Relaxed structures: Cmc21 WP2(010) on Fm-3m Cu(100)

5 cells of WP2(010) on 12 of Cu(100), with [20-1] along [01-2]; the film is strained by +0.7% and −3.7% in the plane and +0.7% along its normal. The learned potential PET-MAD placed the film on the substrate, for up to three pairs of terminations. DFT then relaxed up to 6 Å on each side of the interface, with the rest of the substrate held and the rest of the film rigid, and the same atoms of each slab alone.

The interface (84 Cu, 60 P and 30 W atoms), relaxed in r2SCAN+rVV10:
174
Lattice="2.5239 7.5718 0 -10.0957 0 0 0 0 43.2" pbc="T T F"
Cu -7.572 2.523 7.544
Cu -5.048 2.523 7.544
Cu -2.524 2.523 7.544
Cu 0 2.523 7.544
Cu -7.572 5.047 7.544
Cu -5.048 5.047 7.544
Cu -2.524 5.047 7.544
Cu 0 5.047 7.544
Cu -5.048 7.57 7.544
Cu -2.524 7.57 7.544
Cu 0 7.57 7.544
Cu 2.524 7.57 7.544
Cu -8.834 1.261 9.262
Cu -6.31 1.261 9.262
Cu -3.787 1.261 9.262
Cu -1.263 1.261 9.262
Cu -6.311 3.784 9.262
Cu -3.787 3.784 9.262
Cu -1.263 3.784 9.262
Cu 1.261 3.784 9.262
Cu -6.311 6.308 9.262
Cu -3.787 6.308 9.262
Cu -1.263 6.308 9.262
Cu 1.261 6.308 9.262
Cu -7.571 0.001 11.04
Cu -5.047 0.001 11.04
Cu -2.523 0.001 11.04
Cu 0.001 0.001 11.04
Cu -7.571 2.525 11.04
Cu -5.047 2.525 11.04
Cu -2.523 2.525 11.04
Cu 0.001 2.525 11.04
Cu -7.571 5.049 11.04
Cu -5.047 5.049 11.04
Cu -2.523 5.049 11.04
Cu 0.001 5.049 11.04
Cu -8.834 1.262 12.793
Cu -6.31 1.262 12.793
Cu -3.786 1.262 12.793
Cu -1.262 1.262 12.793
Cu -6.31 3.786 12.793
Cu -3.786 3.786 12.793
Cu -1.262 3.786 12.793
Cu 1.262 3.786 12.793
Cu -6.31 6.31 12.793
Cu -3.786 6.31 12.793
Cu -1.262 6.31 12.793
Cu 1.262 6.31 12.793
Cu -7.558 5.056 14.547
Cu -10.075 0.013 14.56
Cu -7.57 0.005 14.608
Cu -5.061 0 14.574
Cu -7.554 2.506 14.579
Cu -5.044 2.545 14.585
Cu -2.526 2.515 14.563
Cu 0.017 2.514 14.569
Cu -2.553 5.035 14.562
Cu -0.03 5.031 14.598
Cu -5.048 5.082 14.605
Cu -0.007 7.555 14.611
Cu -3.787 1.286 16.333
Cu -8.815 3.775 16.311
Cu -6.311 3.839 16.329
Cu -1.401 6.247 16.349
Cu 1.314 6.277 16.3
Cu -8.794 1.267 16.404
Cu -6.263 1.261 16.408
Cu -1.189 1.257 16.352
Cu -1.316 3.701 16.376
Cu -3.763 3.817 16.382
Cu -3.824 6.346 16.445
Cu -6.346 6.383 16.433
Cu -0.012 7.472 17.849
Cu -0.103 4.991 17.939
Cu -4.984 2.528 18.122
Cu -7.423 2.699 18.107
Cu -5.189 5.032 18.096
Cu 0.09 2.507 18.209
Cu -4.997 0.008 18.329
Cu -0.08 0 18.327
Cu -7.528 0.197 18.306
Cu -2.354 2.351 18.296
Cu -2.571 5.017 18.339
Cu -7.656 5.114 18.265
P -3.701 3.36 19.825
P -2.716 0.292 19.936
P -8.422 1.798 19.875
P 0.784 4.83 19.919
P -4.759 6.225 19.918
W -6.566 0.679 21.133
W -2.031 2.214 21.227
W -7.559 3.711 21.18
W -2.998 5.217 21.223
W 1.526 6.734 21.224
P 0.214 1.261 21.328
P -5.277 2.777 21.255
P -0.75 4.288 21.319
P -6.323 5.824 21.315
P -1.785 7.327 21.268
P -2.028 0.508 22.999
P -7.556 2.023 22.951
P -3.036 3.545 23.005
P 1.531 5.037 22.985
P -4.04 6.602 22.967
W -4.29 1.441 23.165
W 0.269 2.95 23.182
W -5.284 4.473 23.168
W -0.746 5.982 23.178
W -6.297 7.507 23.186
P -6.122 2.513 24.443
P -2.585 7.059 24.449
P -0.565 0.995 24.463
P -1.567 4.023 24.463
P -7.12 5.541 24.46
P -7.905 0.248 25.492
P -3.362 1.762 25.492
P -8.914 3.276 25.492
P -4.371 4.791 25.492
P 0.172 6.305 25.492
W -1.515 0.667 26.744
W -7.068 2.181 26.744
W -2.525 3.696 26.744
W -8.077 5.21 26.744
W -3.534 6.724 26.744
P -4.811 1.24 26.978
P -0.268 2.755 26.978
P -5.821 4.269 26.978
P -1.278 5.783 26.978
P -6.83 7.298 26.978
P -7.079 0.487 28.565
P -2.536 2.002 28.565
P -8.089 3.516 28.565
P -3.545 5.03 28.565
P 0.998 6.545 28.565
W -9.337 1.427 28.798
W -4.794 2.941 28.798
W -0.251 4.455 28.798
W -5.804 5.97 28.798
W -1.261 7.484 28.798
P -5.629 1.011 30.052
P -1.086 2.526 30.052
P -6.639 4.04 30.052
P -2.096 5.554 30.052
P -7.649 7.069 30.052
P -2.822 0.246 31.09
P -8.374 1.761 31.09
P -3.831 3.275 31.09
P 0.712 4.79 31.09
P -4.841 6.304 31.09
W -6.553 0.688 32.379
W -2.01 2.202 32.379
W -7.562 3.717 32.379
W -3.019 5.231 32.379
W 1.524 6.745 32.379
P 0.241 1.267 32.536
P -5.312 2.782 32.536
P -0.769 4.296 32.536
P -6.321 5.81 32.536
P -1.778 7.325 32.536
P -1.998 0.52 34.327
W -4.301 1.439 34.284
P -7.55 2.034 34.327
W 0.242 2.953 34.284
P -3.007 3.549 34.327
W -5.311 4.467 34.284
P 1.536 5.063 34.327
W -0.768 5.982 34.284
P -4.017 6.577 34.327
W -6.321 7.496 34.284
P -0.406 1.051 35.75
P -5.958 2.566 35.75
P -1.415 4.08 35.75
P -6.968 5.594 35.75
P -2.425 7.109 35.75

The strained slab of Cmc21 WP2(010) alone (60 P and 30 W atoms), relaxed in r2SCAN+rVV10:
90
Lattice="2.5239 7.5718 0 -10.0957 0 0 0 0 30.24" pbc="T T F"
P -2.739 0.271 7.117
P -8.291 1.785 7.117
P -3.748 3.3 7.117
P 0.795 4.814 7.117
P -4.758 6.328 7.117
W -6.595 0.671 8.559
P 0.279 1.282 8.629
W -2.052 2.186 8.559
P -5.274 2.797 8.629
W -7.605 3.7 8.559
P -0.731 4.311 8.629
W -3.062 5.215 8.559
P -6.283 5.825 8.629
W 1.482 6.729 8.559
P -1.74 7.34 8.629
P -2.005 0.522 10.339
P -7.558 2.036 10.339
P -3.015 3.55 10.339
P 1.528 5.065 10.339
P -4.024 6.579 10.339
W -4.265 1.446 10.518
W 0.278 2.96 10.518
W -5.275 4.475 10.518
W -0.732 5.989 10.518
W -6.285 7.503 10.518
P -0.551 1 11.806
P -6.104 2.515 11.806
P -1.561 4.029 11.806
P -7.114 5.543 11.806
P -2.571 7.058 11.806
P -7.901 0.249 12.841
P -3.358 1.763 12.841
P -8.911 3.278 12.841
P -4.367 4.792 12.841
P 0.176 6.306 12.841
W -1.511 0.668 14.093
W -7.064 2.182 14.093
W -2.521 3.697 14.093
W -8.073 5.211 14.093
W -3.53 6.725 14.093
P -4.807 1.241 14.327
P -0.264 2.756 14.327
P -5.817 4.27 14.327
P -1.274 5.784 14.327
P -6.826 7.299 14.327
P -7.075 0.489 15.914
P -2.532 2.003 15.914
P -8.085 3.517 15.914
P -3.541 5.032 15.914
P 1.002 6.546 15.914
W -9.333 1.428 16.147
W -4.79 2.942 16.147
W -0.247 4.457 16.147
W -5.8 5.971 16.147
W -1.257 7.485 16.147
P -5.625 1.013 17.401
P -1.082 2.527 17.401
P -6.635 4.041 17.401
P -2.092 5.556 17.401
P -7.644 7.07 17.401
P -2.818 0.248 18.439
P -8.37 1.762 18.439
P -3.827 3.276 18.439
P 0.716 4.791 18.439
P -4.837 6.305 18.439
W -6.549 0.689 19.728
W -2.006 2.204 19.728
W -7.558 3.718 19.728
W -3.015 5.232 19.728
W 1.528 6.747 19.728
P 0.245 1.268 19.885
P -5.308 2.783 19.885
P -0.765 4.297 19.885
P -6.317 5.812 19.885
P -1.774 7.326 19.885
W -4.298 1.44 21.633
W 0.246 2.954 21.633
W -5.307 4.469 21.633
W -0.764 5.983 21.633
W -6.317 7.497 21.633
P -1.994 0.521 21.676
P -7.546 2.035 21.676
P -3.003 3.55 21.676
P 1.54 5.064 21.676
P -4.013 6.578 21.676
P -0.402 1.052 23.099
P -5.954 2.567 23.099
P -1.411 4.081 23.099
P -6.964 5.595 23.099
P -2.421 7.11 23.099
